Relaxed surfaces of Gd2Ge2O7 (Fd-3m)

Miller indices refer to the conventional cell with roughly a = 10.0 Å. A slab's termination, or an adsorbate's site, needn't be the most stable one. Unless it was free, the lattice is the bulk crystal's, which may come from another functional.

A (331) slab (20 Gd, 20 Ge and 70 O atoms), relaxed in r2SCAN with the first 44 atoms held:
110
Lattice="7.0747 0 0 3.5373 15.4189 0 0 0 26.7433" pbc="T T F"
O 1.769 6.41 11.363
Ge 3.537 5.681 11.535
Ge 7.075 5.681 11.535
Gd 5.306 13.39 11.535
Ge 8.843 13.39 11.535
O 5.306 4.952 11.707
O 3.183 12.254 12.167
O 7.429 12.254 12.167
O 1.769 2.517 12.281
O 5.306 2.029 12.396
O 3.892 7.222 12.624
O 6.72 7.222 12.624
Gd 3.537 0.812 12.683
Gd 7.075 0.812 12.683
Ge 5.306 8.521 12.683
Gd 8.843 8.521 12.683
O 3.892 9.82 12.741
O 6.72 9.82 12.741
O 5.306 15.013 12.97
O 8.843 14.525 13.085
O 3.183 4.788 13.198
O 7.429 4.788 13.198
O 5.306 12.09 13.659
Ge 1.769 3.652 13.83
Gd 5.306 3.652 13.83
Ge 3.537 11.361 13.83
Ge 7.075 11.361 13.83
O 8.843 10.632 14.002
O 3.183 2.516 14.463
O 7.429 2.516 14.463
O 5.306 8.198 14.576
O 1.769 7.709 14.691
O 3.183 12.903 14.92
O 7.429 12.903 14.92
O 3.892 0.081 15.036
O 6.72 0.081 15.036
Gd 3.537 6.492 14.978
Gd 7.075 6.492 14.978
Gd 5.306 14.202 14.978
Ge 8.843 14.202 14.978
O 5.306 5.275 15.265
O 1.769 4.786 15.38
O 3.892 10.468 15.493
O 6.72 10.468 15.493
O 1.758 6.099 7.627
O 5.259 6.494 7.821
O 3.216 11.72 7.925
O 7.386 11.713 7.934
Gd 5.298 12.894 7.944
O 7.442 14.179 8.111
O 10.246 14.184 8.112
O 5.295 3.679 8.236
Gd 3.465 4.87 8.238
Ge 8.838 12.761 8.24
Gd 7.121 4.889 8.256
O 1.769 3.324 8.526
O 3.83 8.784 8.709
O 6.763 8.77 8.688
Gd 8.841 7.735 9.078
O 5.304 0.746 9.274
Ge 5.298 7.793 9.251
O 5.307 14.824 9.318
Ge 7.166 15.394 9.403
Ge 10.519 15.396 9.402
O 3.899 6.503 9.884
O 6.712 6.508 9.896
O 5.301 11.941 9.874
O 8.842 12.366 10.017
Gd 3.554 10.533 10.108
Gd 7.048 10.532 10.093
O 0.368 1.549 10.263
O 3.166 1.548 10.266
Gd 5.302 2.849 10.252
Ge 1.767 2.881 10.32
O 3.205 4.113 10.498
O 7.404 4.11 10.503
O 8.835 9.385 10.626
O 5.306 8.873 10.82
O 7.403 14.523 10.975
O 10.283 14.524 10.975
O 5.318 2.405 15.978
Ge 3.562 1.591 16.144
Ge 7.06 1.589 16.149
Ge 5.308 9.492 16.136
Gd 8.84 9.513 16.087
O 1.771 0.924 16.336
O 3.737 8.161 16.834
O 6.728 8.206 16.756
O 8.842 13.8 16.774
Ge 1.782 4.305 17.071
O 5.305 13.544 17.081
O 3.198 3.189 17.194
O 7.456 3.177 17.25
O 7.45 5.611 17.321
Gd 5.317 4.281 17.351
Gd 3.531 12.195 17.406
Gd 7.079 12.194 17.401
O 3.144 5.6 17.551
O 5.3 10.593 17.626
O 3.945 0.73 17.742
O 6.671 0.724 17.742
O 8.843 10.957 17.67
Ge 7.031 7.147 18.156
Ge 8.843 14.876 18.217
Ge 3.375 7.242 18.353
Gd 5.307 15.202 18.406
O 5.47 6.529 18.715
O 8.605 7.717 18.721
O 3.228 13.98 18.955
O 7.383 13.983 18.953

A (211) slab (20 Gd, 20 Ge and 70 O atoms, net moment 2 μB), relaxed in r2SCAN:
110
Lattice="7.0747 0 0 0 17.3293 0 0 0 25.5914" pbc="T T F"
O 0.423 8.942 7.608
O 3.109 9.41 7.829
Ge 3.551 11.13 7.832
Gd 3.973 3.173 7.889
O 5.16 1.148 8.012
O 3.197 5.134 8.044
O 0.071 5.457 8.005
O 5.254 10.904 8.189
Gd 5.53 8.44 8.395
O 5.31 15.37 8.425
O 2.198 2.125 8.497
O 1.8 15.28 8.593
Ge 1.675 8.621 8.765
Ge 5.279 17.049 8.943
Gd 1.769 0.074 8.983
O 5.256 6.282 9.285
O 3.146 12.062 9.388
O 3.037 7.597 9.498
O 0.386 12.17 9.561
Ge 3.476 5.804 9.667
O 0.381 7.582 9.726
Gd 0.078 14.397 9.656
Gd 3.489 14.485 9.747
Ge 6.975 5.714 9.802
O 6.777 17.02 9.931
O 3.987 3.692 10.047
O 3.816 16.944 9.984
O 6.622 3.836 10.125
O 1.713 9.745 10.252
O 1.732 5.26 10.359
Gd 5.457 11.505 10.397
O 5.314 9.291 10.48
Gd 1.674 2.97 10.58
Ge 1.717 11.619 10.691
O 5.307 13.702 10.716
Ge 5.304 2.961 11.06
O 1.838 13.472 11.184
O 1.763 0.436 11.258
O 3.826 6.123 11.55
O 6.69 1.834 11.577
O 6.684 6.123 11.617
Gd 3.493 8.693 11.609
O 3.946 1.808 11.701
Gd 7.052 8.626 11.699
O 3.178 11.143 11.842
Ge 7.069 0.004 11.895
O 0.339 11.102 11.927
Ge 3.543 0.013 11.953
O 0.374 15.459 11.957
O 3.191 15.475 11.986
O 5.318 16.846 12.369
O 5.236 3.874 12.598
O 1.776 3.547 12.759
Gd 1.763 5.776 12.796
Ge 5.244 5.777 12.796
O 1.776 8.006 12.833
Ge 1.789 14.441 12.796
Gd 5.341 14.441 12.796
O 5.236 7.679 12.994
O 5.318 12.037 13.223
Ge 3.543 11.54 13.638
O 0.374 13.423 13.634
O 3.192 13.407 13.606
O 0.339 0.451 13.664
Ge 7.068 11.55 13.697
O 3.179 0.411 13.75
Gd 7.052 2.928 13.893
O 3.946 9.745 13.89
Gd 3.492 2.86 13.983
O 3.826 5.43 14.042
O 6.683 5.43 13.975
O 6.69 9.719 14.015
O 1.763 11.118 14.333
O 1.838 15.411 14.407
Ge 5.304 8.593 14.532
O 5.306 15.18 14.875
Ge 1.717 17.263 14.9
Gd 1.674 8.583 15.012
O 5.314 2.263 15.111
Gd 5.457 0.048 15.193
O 1.731 6.292 15.232
O 1.713 1.808 15.34
O 6.622 7.717 15.467
O 3.987 7.861 15.544
O 3.816 11.938 15.608
O 6.777 11.864 15.66
Ge 6.975 5.839 15.79
Gd 3.489 14.397 15.845
O 0.381 3.97 15.865
Ge 3.477 5.75 15.924
Gd 0.077 14.486 15.936
O 0.385 16.712 16.03
O 3.037 3.956 16.094
O 3.146 16.82 16.204
O 5.256 5.272 16.308
Gd 1.768 11.479 16.609
Ge 5.278 11.833 16.648
Ge 1.675 2.932 16.827
O 1.799 13.603 16.999
O 2.197 9.429 17.095
Gd 5.531 3.112 17.197
O 5.309 13.512 17.166
O 5.255 0.65 17.402
O 3.196 6.42 17.547
O 0.075 6.096 17.587
O 5.161 10.405 17.579
Gd 3.972 8.381 17.703
Ge 3.551 0.423 17.759
O 3.109 2.143 17.763
O 0.424 2.612 17.985

A (331) slab (20 Gd, 20 Ge and 70 O atoms), relaxed in r2SCAN with the first 44 atoms held:
110
Lattice="7.0747 0 0 3.5373 15.4189 0 0 0 26.7415" pbc="T T F"
O 1.769 6.41 11.248
Ge 3.537 5.681 11.42
Ge 7.075 5.681 11.42
Gd 5.306 13.39 11.42
Ge 8.843 13.39 11.42
O 5.306 4.952 11.592
O 3.183 12.254 12.052
O 7.429 12.254 12.052
O 1.769 2.517 12.166
O 5.306 2.029 12.281
O 3.892 7.222 12.509
O 6.72 7.222 12.509
Gd 3.537 0.812 12.568
Gd 7.075 0.812 12.568
Ge 5.306 8.521 12.568
Gd 8.843 8.521 12.568
O 3.892 9.82 12.626
O 6.72 9.82 12.626
O 5.306 15.013 12.854
O 8.843 14.525 12.97
O 3.183 4.788 13.083
O 7.429 4.788 13.083
O 5.306 12.09 13.543
Ge 1.769 3.652 13.715
Gd 5.306 3.652 13.715
Ge 3.537 11.361 13.715
Ge 7.075 11.361 13.715
O 8.843 10.632 13.887
O 3.183 2.516 14.347
O 7.429 2.516 14.347
O 5.306 8.198 14.461
O 1.769 7.709 14.576
O 3.183 12.903 14.804
O 7.429 12.903 14.804
O 3.892 0.081 14.921
O 6.72 0.081 14.921
Gd 3.537 6.492 14.863
Gd 7.075 6.492 14.863
Gd 5.306 14.202 14.863
Ge 8.843 14.202 14.863
O 5.306 5.275 15.15
O 1.769 4.786 15.265
O 3.892 10.468 15.378
O 6.72 10.468 15.378
O 1.767 6.055 7.486
O 3.22 11.692 7.821
O 7.39 11.692 7.822
Gd 5.306 12.876 7.826
O 7.448 14.162 7.98
O 10.238 14.162 7.98
O 5.305 3.778 8.076
Ge 8.843 12.741 8.12
Gd 3.398 4.763 8.178
Gd 7.212 4.763 8.178
O 1.768 3.261 8.432
O 3.874 8.732 8.567
O 6.736 8.732 8.565
Gd 8.843 7.73 8.947
O 5.306 0.765 9.113
O 5.306 14.844 9.15
Ge 5.305 7.866 9.3
Ge 7.172 15.386 9.266
Ge 10.514 15.386 9.266
O 3.959 6.472 9.679
O 6.653 6.472 9.679
O 5.305 11.932 9.753
O 8.843 12.347 9.901
O 3.182 1.552 10.13
O 7.429 1.552 10.131
Gd 3.541 10.573 10.053
Gd 7.07 10.573 10.052
Gd 5.306 2.842 10.173
Ge 1.769 2.834 10.277
O 3.193 4.109 10.375
O 7.42 4.109 10.375
O 8.843 9.365 10.458
O 5.306 8.93 10.736
O 7.404 14.513 10.826
O 10.282 14.513 10.826
O 5.306 2.343 15.768
Ge 3.558 1.597 16.027
Ge 7.054 1.597 16.026
Gd 8.843 9.506 16.064
Ge 5.306 9.569 16.101
O 1.768 0.915 16.197
O 3.857 8.418 16.728
O 6.756 8.418 16.728
O 8.843 13.824 16.656
O 3.226 3.164 16.98
O 7.386 3.164 16.98
O 5.307 13.598 16.962
Ge 1.768 4.21 17.14
O 3.683 5.82 17.115
O 6.928 5.82 17.114
Gd 5.306 4.183 17.204
Gd 3.533 12.245 17.34
Gd 7.08 12.245 17.34
O 5.306 10.742 17.536
O 3.946 0.734 17.621
O 6.665 0.735 17.621
O 8.844 11.005 17.58
Ge 3.621 7.266 18.053
Ge 6.992 7.266 18.053
Ge 8.843 14.903 18.105
O 8.843 7.791 18.234
Gd 5.305 15.256 18.297
O 1.768 4.866 18.7
O 3.224 14.005 18.848
O 7.39 14.004 18.849
O 5.306 7.252 18.906

A (110) slab (12 Gd, 12 Ge and 42 O atoms), relaxed in r2SCAN with the first 22 atoms held:
66
Lattice="7.0747 0 0 0 10.0051 0 0 0 24.5781" pbc="T T F"
Gd 0 0 11.227
Gd 3.537 0 11.227
O 5.306 1.251 11.227
O 1.769 1.752 11.227
O 5.306 4.254 11.227
Ge 0 5.003 11.227
Ge 3.537 5.003 11.227
O 1.769 5.751 11.227
O 5.306 8.253 11.227
O 1.769 8.754 11.227
O 0.355 3.752 12.641
O 3.183 3.752 12.641
O 3.892 6.253 12.641
O 6.72 6.253 12.641
Ge 1.769 2.501 12.996
Gd 5.306 2.501 12.996
Gd 1.769 7.504 12.996
Ge 5.306 7.504 12.996
O 0.355 1.251 13.351
O 3.183 1.251 13.351
O 3.892 8.754 13.351
O 6.72 8.754 13.351
O 5.306 0.397 7.391
O 1.769 9.608 7.391
O 5.305 3.713 7.567
O 1.768 6.291 7.567
O 1.768 3.37 7.765
Gd 0 5.002 7.771
Gd 3.537 5.002 7.77
O 5.306 6.634 7.765
Ge 0 0 7.918
Ge 3.537 0 7.918
O 0.284 1.313 9.09
O 3.254 1.313 9.09
O 3.821 8.691 9.09
O 6.791 8.691 9.09
Ge 1.769 2.636 9.44
Gd 5.306 2.636 9.441
Gd 1.769 7.368 9.441
Ge 5.306 7.369 9.44
O 0.322 3.773 9.827
O 3.215 3.774 9.826
O 3.86 6.231 9.826
O 6.753 6.231 9.827
O 1.768 3.318 14.688
O 5.307 6.688 14.686
Ge 7.073 -0.001 14.781
O 5.307 0.777 14.754
O 1.767 9.231 14.755
Ge 3.538 10.003 14.779
O 5.303 3.635 14.943
O 1.772 6.369 14.939
Gd 3.539 5.005 15.139
Gd 7.073 5.006 15.108
O 0.405 1.219 16.14
O 3.126 1.212 16.126
O 3.949 8.792 16.125
O 6.671 8.79 16.138
Ge 1.779 2.504 16.309
Ge 5.3 7.498 16.311
Gd 5.286 2.237 16.576
Gd 1.784 7.765 16.576
O 0.328 3.511 16.889
O 3.2 3.518 16.903
O 3.874 6.483 16.899
O 6.749 6.486 16.883

A (111) slab (8 Gd, 8 Ge and 28 O atoms, net moment 0.7 μB), relaxed in r2SCAN with the first 18 atoms held:
44
Lattice="7.0747 0 0 -3.5373 6.1268 0 0 0 25.4888" pbc="T T F"
Gd 0 2.042 11.011
Gd 3.537 2.042 11.011
Ge -1.769 5.106 11.011
Gd 1.769 5.106 11.011
O 5.306 1.021 11.733
O 1.769 0.611 12.022
O -0.355 4.289 12.022
O 3.892 4.289 12.022
O 0.355 2.247 13.466
O 3.183 2.247 13.466
O 1.769 4.696 13.466
Ge 1.769 1.021 13.899
Gd 5.306 1.021 13.899
Ge 0 4.085 13.899
Ge 3.537 4.085 13.899
O -1.769 3.473 14.331
O -3.183 5.922 14.331
O -0.355 5.922 14.331
O 1.769 0.601 7.629
O -0.364 4.294 7.629
O 3.901 4.294 7.629
Gd 1.768 3.064 7.848
O -0.367 1.83 8.243
O 3.904 1.831 8.241
Ge -1.769 3.153 8.173
O 1.769 5.529 8.243
Ge -3.459 6.082 8.173
Ge -0.078 6.082 8.173
O 1.769 3.063 9.993
O -1.769 3.457 9.976
O -3.196 5.93 9.976
O -0.341 5.93 9.976
O 1.776 1.433 15.695
O 0.336 3.891 15.689
O 3.184 3.872 15.695
O 5.3 1.025 16.013
Gd -1.731 3.096 16.84
Ge 1.729 3.086 16.817
Gd -0.009 6.077 16.84
Gd -3.519 6.116 16.893
O 0.285 2.214 17.636
O 3.23 2.22 17.621
O 1.762 4.773 17.636
O -1.761 5.101 17.629
